Relaxed structures: Pt7ZnSi2

One point defect at a time was put into Pt7ZnSi2: Zn-on-Pt antisite (12-fold site); Zn-on-Pt antisite (4-fold site); Si interstitial. The perfect cell has 30 atoms. Its lattice was held, and the atoms relaxed.

A neutral Zn-on-Pt antisite (12-fold site) in Pt7ZnSi2 (I4/mmm), 30-atom cell, relaxed in r2SCAN:
{"group": "Fmmm", "cell": {"a": 5.599, "b": 16.796, "c": 19.412}, "sites": [["Pt", "8f", 0.25, 0.25, 0.25], ["Pt", "8h", 0, 0.1701, 0.5], ["Pt", "16j", 0.25, 0.25, 0.1039], ["Pt", "16k", 0.25, 0.0829, 0.25], ["Pt", "32p", 0.2493, 0.083, 0.0983], ["Si", "8i", 0, 0, 0.1722], ["Si", "16m", 0, 0.1652, 0.3263], ["Zn", "4a", 0, 0, 0], ["Zn", "4b", 0, 0, 0.5], ["Zn", "8h", 0, 0.1708, 0]]}

A neutral Zn-on-Pt antisite (12-fold site) in Pt7ZnSi2 (I4/mmm), 30-atom cell, relaxed in PBEsol:
{"group": "Fmmm", "cell": {"a": 5.581, "b": 16.744, "c": 19.286}, "sites": [["Pt", "8f", 0.25, 0.25, 0.25], ["Pt", "8h", 0, 0.1701, 0.5], ["Pt", "16j", 0.25, 0.25, 0.1034], ["Pt", "16k", 0.25, 0.0829, 0.25], ["Pt", "32p", 0.2495, 0.0831, 0.098], ["Si", "8i", 0, 0, 0.1721], ["Si", "16m", 0, 0.1651, 0.3263], ["Zn", "4a", 0, 0, 0], ["Zn", "4b", 0, 0, 0.5], ["Zn", "8h", 0, 0.1705, 0]]}

A neutral Zn-on-Pt antisite (4-fold site) in Pt7ZnSi2 (I4/mmm), 30-atom cell, relaxed in r2SCAN:
{"group": "F222", "cell": {"a": 5.599, "b": 16.796, "c": 19.412}, "sites": [["Pt", "4a", 0, 0, 0], ["Pt", "4d", 0.25, 0.25, 0.75], ["Pt", "8f", 0, 0.1711, 0.5], ["Pt", "8h", 0.25, 0.25, 0.1083], ["Pt", "8h", 0.25, 0.25, 0.6037], ["Pt", "8i", 0.25, 0.0819, 0.75], ["Pt", "8i", 0.25, 0.0874, 0.25], ["Pt", "16k", 0.2483, 0.0821, 0.9004], ["Pt", "16k", 0.2489, 0.0843, 0.1017], ["Si", "8g", 0, 0, 0.1731], ["Si", "16k", 0.0113, 0.1625, 0.6716], ["Zn", "4b", 0, 0, 0.5], ["Zn", "4c", 0.25, 0.25, 0.25], ["Zn", "8f", 0, 0.1672, 0]]}

A neutral Zn-on-Pt antisite (4-fold site) in Pt7ZnSi2 (I4/mmm), 30-atom cell, relaxed in PBEsol:
{"group": "F222", "cell": {"a": 5.581, "b": 16.744, "c": 19.286}, "sites": [["Pt", "4a", 0, 0, 0], ["Pt", "4d", 0.25, 0.25, 0.75], ["Pt", "8f", 0, 0.1704, 0.5], ["Pt", "8h", 0.25, 0.25, 0.107], ["Pt", "8h", 0.25, 0.25, 0.6031], ["Pt", "8i", 0.25, 0.082, 0.75], ["Pt", "8i", 0.25, 0.0872, 0.25], ["Pt", "16k", 0.2486, 0.0843, 0.1013], ["Pt", "16k", 0.2487, 0.0821, 0.9006], ["Si", "8g", 0, 0, 0.1731], ["Si", "16k", 0.0102, 0.1629, 0.6716], ["Zn", "4b", 0, 0, 0.5], ["Zn", "4c", 0.25, 0.25, 0.25], ["Zn", "8f", 0, 0.1673, 0]]}

A neutral Si interstitial in Pt7ZnSi2 (I4/mmm), 30-atom cell, relaxed in r2SCAN:
{"group": "Fmm2", "cell": {"a": 5.599, "b": 16.796, "c": 19.412}, "sites": [["Pt", "4a", 0, 0, 0.667], ["Pt", "8b", 0.25, 0.25, 0.0687], ["Pt", "8b", 0.25, 0.25, 0.2649], ["Pt", "8b", 0.25, 0.25, 0.4145], ["Pt", "8c", 0, 0.1625, 0.1669], ["Pt", "16e", 0.2462, 0.0857, 0.5643], ["Pt", "16e", 0.2493, 0.0838, 0.916], ["Pt", "16e", 0.2498, 0.0837, 0.2692], ["Si", "4a", 0, 0, 0.4922], ["Si", "4a", 0, 0, 0.8361], ["Si", "4a", 0, 0, 0.9974], ["Si", "8c", 0, 0.1697, 0.3365], ["Si", "8c", 0, 0.1747, 0.9934], ["Zn", "4a", 0, 0, 0.1719], ["Zn", "8c", 0, 0.167, 0.6693]]}

A neutral Si interstitial in Pt7ZnSi2 (I4/mmm), 30-atom cell, relaxed in PBEsol:
{"group": "Fmm2", "cell": {"a": 5.581, "b": 16.744, "c": 19.286}, "sites": [["Pt", "4a", 0, 0, 0.3337], ["Pt", "8b", 0.25, 0.25, 0.0812], ["Pt", "8b", 0.25, 0.25, 0.2357], ["Pt", "8b", 0.25, 0.25, 0.4314], ["Pt", "8c", 0, 0.1629, 0.8336], ["Pt", "16e", 0.2458, 0.0858, 0.2315], ["Pt", "16e", 0.2496, 0.084, 0.5826], ["Pt", "16e", 0.2497, 0.0836, 0.9354], ["Si", "4a", 0, 0, 0.159], ["Si", "4a", 0, 0, 0.5029], ["Si", "4a", 0, 0, 0.6642], ["Si", "8c", 0, 0.1695, 0.0031], ["Si", "8c", 0, 0.1745, 0.6601], ["Zn", "4a", 0, 0, 0.8377], ["Zn", "8c", 0, 0.1671, 0.336]]}
